Relaxed point defects in LaPaNi2Si2 (P-3m1)

Each is one defect in a periodic cell, named by the atoms that it adds and removes. Nearby atoms may have rearranged, and its site needn't be the most stable one. Unless it was free, the lattice is the bulk crystal's, which may come from another functional.

One La vacancy (La8Ni18Pa9Si18), relaxed in r2SCAN:
53
Lattice="6.1297 -3.539 -7.9066 0 7.0779 -7.9066 6.1297 3.539 7.9066" pbc="T T T"
Pa 6.13 3.539 -11.816
Si 6.13 -1.201 -10.184
Ni 6.13 1.173 -10.208
Ni 4.081 4.722 -10.208
Ni 8.179 4.722 -10.208
Si 2.025 5.909 -10.184
Si 10.234 5.909 -10.184
Si 4.068 2.348 -9.973
Si 8.192 2.348 -9.973
Si 6.13 5.92 -9.973
La 4.127 -0.07 -7.907
La 6.13 3.539 -7.938
La 2.003 3.609 -7.907
Si 6.13 1.196 -5.813
Si 4.101 4.71 -5.813
Si 8.159 4.71 -5.813
Ni 6.13 -1.165 -5.656
Ni 4.089 2.361 -5.707
Ni 8.171 2.361 -5.707
Ni 2.056 5.891 -5.656
Ni 6.13 5.896 -5.707
Ni 10.204 5.891 -5.656
Pa 4.113 0.046 -3.953
Pa 8.146 0.046 -3.953
Pa 2.096 3.539 -3.953
Pa 6.13 3.539 -3.953
Pa 10.163 3.539 -3.953
Pa 4.113 7.032 -3.953
Pa 8.146 7.032 -3.953
Ni 2.056 1.187 -2.251
Ni 10.204 1.187 -2.251
Ni 6.13 8.243 -2.251
Ni 6.13 1.182 -2.2
Ni 4.089 4.717 -2.2
Ni 8.171 4.717 -2.2
Si 4.101 2.368 -2.094
Si 8.159 2.368 -2.094
Si 6.13 5.882 -2.094
La 4.005 0 0
La 8.254 0 0
La 2.003 3.469 0
La 6.13 3.539 0.031
La 4.127 7.148 0
Si 6.13 1.158 2.066
Si 4.068 4.73 2.066
Si 8.192 4.73 2.066
Si 2.025 1.169 2.278
Si 10.234 1.169 2.278
Ni 4.081 2.356 2.302
Ni 8.179 2.356 2.302
Ni 6.13 5.905 2.302
Si 6.13 8.278 2.278
Pa 6.13 3.539 3.91

One Pa vacancy (La9Ni18Pa8Si18), relaxed in r2SCAN:
53
Lattice="6.1297 -3.539 -7.9066 0 7.0779 -7.9066 6.1297 3.539 7.9066" pbc="T T T"
La 6.13 3.539 -15.715
Ni 6.13 1.126 -10.182
Ni 4.04 4.745 -10.182
Ni 8.219 4.745 -10.182
Si 4.149 2.395 -10.111
Si 8.11 2.395 -10.111
Si 6.13 5.826 -10.111
Si 6.13 -1.214 -10.047
Si 2.013 5.916 -10.047
Si 10.246 5.916 -10.047
La 6.13 3.539 -8.005
La 4.121 0 -7.907
La 8.138 0 -7.907
La 2.061 3.569 -7.907
La 10.199 3.569 -7.907
La 4.069 7.048 -7.907
La 8.19 7.048 -7.907
Si 6.13 1.214 -5.766
Si 4.116 4.701 -5.766
Si 8.143 4.701 -5.766
Ni 4.085 2.358 -5.666
Ni 8.175 2.358 -5.666
Ni 6.13 5.9 -5.666
Ni 6.13 -1.126 -5.631
Ni 2.09 5.871 -5.631
Ni 10.17 5.871 -5.631
Pa 4.087 -0.002 -3.953
Pa 8.172 -0.002 -3.953
Pa 2.042 3.541 -3.953
Pa 10.217 3.541 -3.953
Pa 4.084 7.078 -3.953
Pa 8.175 7.078 -3.953
Pa 6.13 3.539 -3.913
Ni 2.045 1.181 -2.241
Ni 6.13 1.165 -2.249
Ni 10.214 1.181 -2.241
Ni 4.074 4.726 -2.249
Ni 8.186 4.726 -2.249
Ni 6.13 8.256 -2.241
Si 4.076 2.353 -2.101
Si 8.184 2.353 -2.101
Si 6.13 5.911 -2.101
La 6.13 3.539 0
Si 6.13 1.167 2.101
Si 4.076 4.725 2.101
Si 8.184 4.725 2.101
Si 1.981 1.144 2.204
Si 10.279 1.144 2.204
Ni 4.074 2.352 2.249
Ni 8.186 2.352 2.249
Ni 6.13 5.913 2.249
Si 6.13 8.33 2.204
Pa 6.13 3.539 3.913

One Ni vacancy (La9Ni17Pa9Si18), relaxed in r2SCAN:
53
Lattice="6.1297 -3.539 -7.9066 0 7.0779 -7.9066 6.1297 3.539 7.9066" pbc="T T T"
Pa 6.13 3.532 -11.867
Ni 4.088 4.719 -10.274
Ni 8.172 4.719 -10.274
Ni 6.13 1.183 -10.247
Si 4.091 2.36 -9.978
Si 8.168 2.36 -9.978
Si 2.047 5.902 -9.978
Si 6.13 5.898 -10.04
Si 10.213 5.902 -9.978
Si 6.13 -1.18 -9.944
La 6.13 -3.524 -7.898
La 4.099 -0.007 -7.898
La 8.16 -0.007 -7.898
La 2.054 3.545 -7.893
La 6.13 3.541 -7.914
La 10.205 3.545 -7.893
Si 6.13 1.266 -5.694
Ni 4.069 2.356 -5.747
Ni 8.19 2.356 -5.747
Si 4.089 4.72 -5.723
Si 8.171 4.72 -5.723
Ni 2.032 5.885 -5.747
Ni 6.13 5.898 -5.738
Ni 10.228 5.885 -5.747
Pa 4.08 0.004 -3.961
Pa 8.179 0.004 -3.961
Pa 2.05 3.543 -3.937
Pa 10.21 3.543 -3.937
Pa 6.13 3.582 -3.907
Pa 4.123 7.057 -3.907
Pa 8.136 7.057 -3.907
Ni 6.13 1.178 -2.367
Ni 2.046 1.178 -2.34
Ni 10.213 1.178 -2.34
Ni 4.083 4.717 -2.289
Ni 8.176 4.717 -2.289
Ni 6.13 8.261 -2.289
Si 4.085 2.355 -2.071
Si 8.174 2.355 -2.071
Si 6.13 5.898 -2.021
La 4.088 -0.001 -0.008
La 8.171 -0.001 -0.008
La 6.13 3.527 0.013
Si 2.118 1.136 2.212
Si 10.141 1.136 2.212
Si 6.13 1.177 2.183
Ni 4.092 2.376 2.159
Ni 8.167 2.376 2.159
Si 4.096 4.724 2.193
Si 8.163 4.724 2.193
Ni 6.13 5.898 2.168
Si 6.13 8.246 2.193
Pa 6.13 3.532 3.969

One Si vacancy (La9Ni18Pa9Si17), relaxed in r2SCAN:
53
Lattice="6.1297 -3.539 -7.9066 0 7.0779 -7.9066 6.1297 3.539 7.9066" pbc="T T T"
Pa 6.13 3.578 -11.857
Ni 3.991 4.664 -10.162
Ni 8.268 4.664 -10.162
Si 6.13 -1.18 -10.091
Ni 6.13 1.172 -10.06
Si 4.112 2.327 -10.102
Si 8.147 2.327 -10.102
Si 2.028 5.937 -10.102
Si 10.231 5.937 -10.102
La 2.048 3.542 -7.908
La 6.13 3.537 -7.905
La 10.211 3.542 -7.908
Si 6.13 1.176 -5.837
Si 4.086 4.719 -5.848
Si 8.173 4.719 -5.848
Ni 6.13 -1.18 -5.566
Ni 4.09 2.353 -5.567
Ni 8.169 2.353 -5.567
Ni 2.04 5.904 -5.567
Ni 6.13 5.898 -5.591
Ni 10.22 5.904 -5.567
Pa 4.12 -0.019 -3.95
Pa 8.139 -0.019 -3.95
Pa 2.028 3.53 -3.985
Pa 6.13 3.53 -3.968
Pa 10.231 3.53 -3.985
Pa 4.079 7.082 -3.968
Pa 8.18 7.082 -3.968
Ni 6.13 1.29 -2.256
Ni 2.037 1.183 -2.153
Ni 10.222 1.183 -2.153
Si 4.045 2.353 -2.196
Si 8.214 2.353 -2.196
Ni 4.088 4.719 -2.181
Ni 8.172 4.719 -2.181
Si 6.13 5.898 -2.185
Ni 6.13 8.256 -2.181
La 4.085 0.001 0.001
La 8.175 0.001 0.001
La 2.049 3.543 -0.012
La 6.13 3.534 -0.002
La 10.21 3.543 -0.012
La 6.13 10.61 -0.012
Si 2.04 1.181 2.069
Si 6.13 1.18 2.058
Si 10.219 1.181 2.069
Si 4.071 4.71 2.076
Si 8.188 4.71 2.076
Si 6.13 8.275 2.076
Ni 4.079 2.359 2.34
Ni 8.18 2.359 2.34
Ni 6.13 5.898 2.314
Pa 6.13 3.556 3.922
